Relaxed structures from a DFT study of C2H6 adsorbed on Si0.5Ge0.5(100)-(2×1), with one H on each dimer atom

They can include metastable forms and reference structures, such as a clean host or a free molecule. Learned potentials proposed many of the starting structures, and made any amorphous part.

A slab (C2Ge28H30Si28), relaxed in r2SCAN+rVV10 with the first 32 atoms held:
88
Lattice="11.0667 0 0 0 11.0667 0 0 0 32" pbc="T T F"
H 3.598 0.842 5.015
H 9.121 0.841 5.006
H 4.704 1.916 5.021
H 10.257 1.954 5.036
H 0.807 3.582 5.037
H 6.372 3.599 5.017
H 1.93 4.685 5.029
H 7.483 4.721 5.046
H 9.133 6.326 5.044
H 3.584 6.371 5
H 4.724 7.489 5.036
H 10.237 7.505 5.044
H 0.831 9.102 5.049
H 6.342 9.119 5.042
H 1.928 10.234 5.017
H 7.467 10.225 5.018
Ge 2.767 0 5.959
Ge 8.3 0 5.959
Si 0 2.767 5.959
Ge 5.533 2.767 5.959
Ge 2.767 5.533 5.959
Si 8.3 5.533 5.959
Si 0 8.3 5.959
Si 5.533 8.3 5.959
Si 1.383 1.383 7.343
Ge 6.917 1.383 7.343
Si 4.15 4.15 7.343
Ge 9.683 4.15 7.343
Si 1.383 6.917 7.343
Si 6.917 6.917 7.343
Ge 4.15 9.683 7.343
Ge 9.683 9.683 7.343
Si 2.725 2.808 8.675
Si 0.052 5.512 8.703
Ge 5.532 5.533 8.721
Ge 2.753 8.276 8.741
Si 8.259 8.303 8.689
Si 5.549 11.048 8.714
Ge 11.064 0.044 8.76
Ge 8.331 2.741 8.787
Ge 4.119 1.386 9.986
Ge 9.668 6.9 9.985
Si 1.37 4.13 10.138
Si 6.93 4.162 10.06
Si 1.395 9.698 10.055
Si 9.716 1.399 10.227
Ge 4.159 6.915 10.223
Ge 6.905 9.666 10.168
Si 2.769 11.055 11.35
Ge 5.531 2.779 11.371
Si 8.281 5.543 11.35
Ge 11.056 8.321 11.367
Si 0.038 2.766 11.578
Ge 2.728 5.491 11.628
Si 5.535 8.304 11.636
Ge 8.34 11.06 11.632
Si 1.459 1.285 12.813
Ge 9.633 4.24 12.847
Si 6.989 6.838 12.832
Si 4.08 9.773 12.831
Ge 6.83 1.437 12.93
Ge 1.285 6.986 12.943
Si 9.78 9.61 12.907
Ge 4.225 4.076 12.966
Si 4.999 0.448 14.104
Ge 3.259 2.161 14.144
Si 6.078 5.079 14.111
Si 10.508 6.056 14.135
Ge 8.789 7.789 14.112
Ge 2.263 8.886 14.125
Si 0.506 10.597 14.066
Ge 7.782 3.321 14.156
H 5.348 0.033 15.495
H 5.767 5.509 15.504
H 10.811 5.66 15.539
H 8.36 8.157 15.541
H 0.163 11.013 15.458
H 2.821 2.456 15.585
H 8.191 2.982 15.599
H 3.26 5.917 15.643
H 2.667 8.571 15.574
H 2.029 4.711 16.01
C 2.711 5.437 16.457
H 2.101 6.206 16.936
H 4.265 4.008 16.966
C 3.654 4.774 17.449
H 4.335 5.5 17.896
H 3.103 4.292 18.258

A slab (C2Ge28H30Si28), relaxed in r2SCAN+rVV10 with the first 32 atoms held:
88
Lattice="11.0667 0 0 0 11.0667 0 0 0 32" pbc="T T F"
H 3.598 0.842 5.015
H 9.121 0.841 5.006
H 4.704 1.916 5.021
H 10.257 1.954 5.036
H 0.807 3.582 5.037
H 6.372 3.599 5.017
H 1.93 4.685 5.029
H 7.483 4.721 5.046
H 9.133 6.326 5.044
H 3.584 6.371 5
H 4.724 7.489 5.036
H 10.237 7.505 5.044
H 0.831 9.102 5.049
H 6.342 9.119 5.042
H 1.928 10.234 5.017
H 7.467 10.225 5.018
Ge 2.767 0 5.959
Ge 8.3 0 5.959
Si 0 2.767 5.959
Ge 5.533 2.767 5.959
Ge 2.767 5.533 5.959
Si 8.3 5.533 5.959
Si 0 8.3 5.959
Si 5.533 8.3 5.959
Si 1.383 1.383 7.343
Ge 6.917 1.383 7.343
Si 4.15 4.15 7.343
Ge 9.683 4.15 7.343
Si 1.383 6.917 7.343
Si 6.917 6.917 7.343
Ge 4.15 9.683 7.343
Ge 9.683 9.683 7.343
Si 2.725 2.808 8.675
Si 0.052 5.513 8.703
Ge 5.532 5.534 8.721
Ge 2.753 8.276 8.741
Si 8.259 8.303 8.688
Si 5.549 11.048 8.714
Ge 11.064 0.045 8.76
Ge 8.331 2.741 8.787
Ge 4.119 1.386 9.985
Ge 9.668 6.901 9.985
Si 1.371 4.131 10.137
Si 6.931 4.163 10.06
Si 1.395 9.698 10.055
Si 9.715 1.399 10.227
Ge 4.159 6.916 10.223
Ge 6.904 9.666 10.168
Si 2.769 11.055 11.349
Ge 5.531 2.779 11.37
Si 8.281 5.543 11.351
Ge 11.056 8.321 11.367
Si 0.038 2.767 11.575
Ge 2.729 5.493 11.628
Si 5.534 8.304 11.638
Ge 8.339 11.059 11.631
Si 1.459 1.287 12.81
Ge 9.634 4.24 12.845
Si 6.99 6.837 12.834
Si 4.079 9.775 12.833
Ge 6.829 1.436 12.929
Ge 1.285 6.988 12.944
Si 9.778 9.61 12.907
Ge 4.226 4.076 12.965
Si 4.996 0.451 14.106
Ge 3.256 2.164 14.143
Si 6.082 5.074 14.111
Si 10.51 6.054 14.135
Ge 8.79 7.788 14.114
Ge 2.259 8.893 14.125
Si 0.503 10.601 14.063
Ge 7.786 3.318 14.153
H 5.345 0.036 15.497
H 5.781 5.497 15.508
H 10.817 5.652 15.537
H 8.361 8.157 15.542
H 0.161 11.018 15.455
H 2.81 2.469 15.58
H 8.195 2.98 15.596
H 2.333 4.958 15.639
H 2.656 8.59 15.577
H 3.502 6.244 15.928
C 2.81 5.557 16.419
H 2.03 6.161 16.888
H 4.303 4.077 16.962
C 3.525 4.68 17.434
H 2.832 3.994 17.925
H 4.003 5.282 18.21

A slab (C2Ge28H30Si28), relaxed in r2SCAN+rVV10 with the first 32 atoms held:
88
Lattice="11.0667 0 0 0 11.0667 0 0 0 32" pbc="T T F"
H 3.598 0.842 5.015
H 9.121 0.841 5.006
H 4.704 1.916 5.021
H 10.257 1.954 5.036
H 0.807 3.582 5.037
H 6.372 3.599 5.017
H 1.93 4.685 5.029
H 7.483 4.721 5.046
H 9.133 6.326 5.044
H 3.584 6.371 5
H 4.724 7.489 5.036
H 10.237 7.505 5.044
H 0.831 9.102 5.049
H 6.342 9.119 5.042
H 1.928 10.234 5.017
H 7.467 10.225 5.018
Ge 2.767 0 5.959
Ge 8.3 0 5.959
Si 0 2.767 5.959
Ge 5.533 2.767 5.959
Ge 2.767 5.533 5.959
Si 8.3 5.533 5.959
Si 0 8.3 5.959
Si 5.533 8.3 5.959
Si 1.383 1.383 7.343
Ge 6.917 1.383 7.343
Si 4.15 4.15 7.343
Ge 9.683 4.15 7.343
Si 1.383 6.917 7.343
Si 6.917 6.917 7.343
Ge 4.15 9.683 7.343
Ge 9.683 9.683 7.343
Si 2.725 2.806 8.674
Si 0.05 5.513 8.703
Ge 5.534 5.533 8.72
Ge 2.753 8.278 8.742
Si 8.258 8.304 8.688
Si 5.551 11.047 8.714
Ge 11.063 0.046 8.76
Ge 8.333 2.739 8.787
Ge 4.12 1.384 9.984
Ge 9.665 6.902 9.986
Si 1.366 4.126 10.134
Si 6.934 4.162 10.059
Si 1.393 9.701 10.055
Si 9.714 1.397 10.232
Ge 4.163 6.919 10.22
Ge 6.91 9.669 10.171
Ge 5.538 2.772 11.367
Si 8.28 5.544 11.353
Ge 11.05 8.327 11.366
Si 2.768 11.057 11.351
Si 0.036 2.763 11.58
Ge 2.729 5.491 11.611
Si 5.54 8.307 11.636
Ge 8.342 11.059 11.646
Si 1.46 1.285 12.819
Ge 9.631 4.238 12.848
Si 6.991 6.84 12.839
Si 4.083 9.775 12.828
Ge 6.83 1.44 12.944
Ge 4.224 4.076 12.943
Ge 1.287 6.984 12.922
Si 9.783 9.608 12.925
Si 4.988 0.454 14.108
Ge 3.257 2.179 14.142
Si 6.06 5.083 14.106
Si 10.526 6.047 14.131
Ge 8.799 7.776 14.123
Ge 2.274 8.87 14.115
Si 0.523 10.586 14.072
Ge 7.773 3.337 14.159
H 5.324 0.026 15.496
H 5.717 5.495 15.499
H 10.866 5.648 15.528
H 0.211 10.995 15.471
H 2.829 2.519 15.579
H 8.182 3.029 15.607
H 8.365 8.128 15.553
H 2.676 8.531 15.56
H 8.097 11.024 15.611
H 9.238 0.968 16.493
C 8.496 0.176 16.607
H 9.021 10.348 16.949
H 6.86 1.466 17.217
C 7.393 0.582 17.572
H 6.658 10.852 17.697
H 7.799 0.816 18.558

A slab (C2Ge28H30Si28), relaxed in r2SCAN+rVV10 with the first 32 atoms held:
88
Lattice="11.0667 0 0 0 11.0667 0 0 0 32" pbc="T T F"
H 3.598 0.842 5.015
H 9.121 0.841 5.006
H 4.704 1.916 5.021
H 10.257 1.954 5.036
H 0.807 3.582 5.037
H 6.372 3.599 5.017
H 1.93 4.685 5.029
H 7.483 4.721 5.046
H 9.133 6.326 5.044
H 3.584 6.371 5
H 4.724 7.489 5.036
H 10.237 7.505 5.044
H 0.831 9.102 5.049
H 6.342 9.119 5.042
H 1.928 10.234 5.017
H 7.467 10.225 5.018
Ge 2.767 0 5.959
Ge 8.3 0 5.959
Si 0 2.767 5.959
Ge 5.533 2.767 5.959
Ge 2.767 5.533 5.959
Si 8.3 5.533 5.959
Si 0 8.3 5.959
Si 5.533 8.3 5.959
Si 1.383 1.383 7.343
Ge 6.917 1.383 7.343
Si 4.15 4.15 7.343
Ge 9.683 4.15 7.343
Si 1.383 6.917 7.343
Si 6.917 6.917 7.343
Ge 4.15 9.683 7.343
Ge 9.683 9.683 7.343
Si 2.725 2.806 8.675
Si 0.05 5.513 8.703
Ge 5.534 5.533 8.721
Ge 2.753 8.278 8.742
Si 8.258 8.304 8.689
Si 5.551 11.046 8.714
Ge 11.063 0.046 8.76
Ge 8.332 2.739 8.787
Ge 4.121 1.384 9.985
Ge 9.665 6.901 9.986
Si 1.367 4.128 10.133
Si 6.933 4.161 10.059
Si 1.393 9.701 10.055
Si 9.712 1.396 10.231
Ge 4.164 6.921 10.22
Ge 6.907 9.668 10.172
Ge 5.539 2.772 11.368
Si 8.28 5.543 11.354
Ge 11.05 8.327 11.365
Si 2.769 11.056 11.351
Si 0.034 2.763 11.576
Ge 2.73 5.494 11.611
Si 5.538 8.307 11.641
Ge 8.339 11.058 11.645
Si 1.458 1.287 12.812
Ge 9.631 4.236 12.846
Si 6.991 6.838 12.841
Si 4.08 9.777 12.835
Ge 6.827 1.438 12.946
Ge 4.226 4.078 12.942
Ge 1.288 6.987 12.923
Si 9.78 9.607 12.923
Si 4.981 0.462 14.111
Ge 3.25 2.184 14.137
Si 6.064 5.08 14.11
Si 10.529 6.044 14.127
Ge 8.803 7.771 14.121
Ge 2.267 8.876 14.12
Si 0.516 10.594 14.068
Ge 7.777 3.331 14.161
H 5.303 0.05 15.507
H 5.719 5.494 15.502
H 10.868 5.646 15.525
H 0.191 11.019 15.46
H 8.543 0.097 15.618
H 2.82 2.525 15.573
H 8.194 3.01 15.605
H 8.377 8.109 15.556
H 2.666 8.537 15.566
H 7.389 10.169 16.501
C 8.144 10.949 16.614
H 7.635 0.784 16.961
H 9.757 9.627 17.217
C 9.243 10.523 17.574
H 9.995 0.238 17.694
H 8.838 10.298 18.562
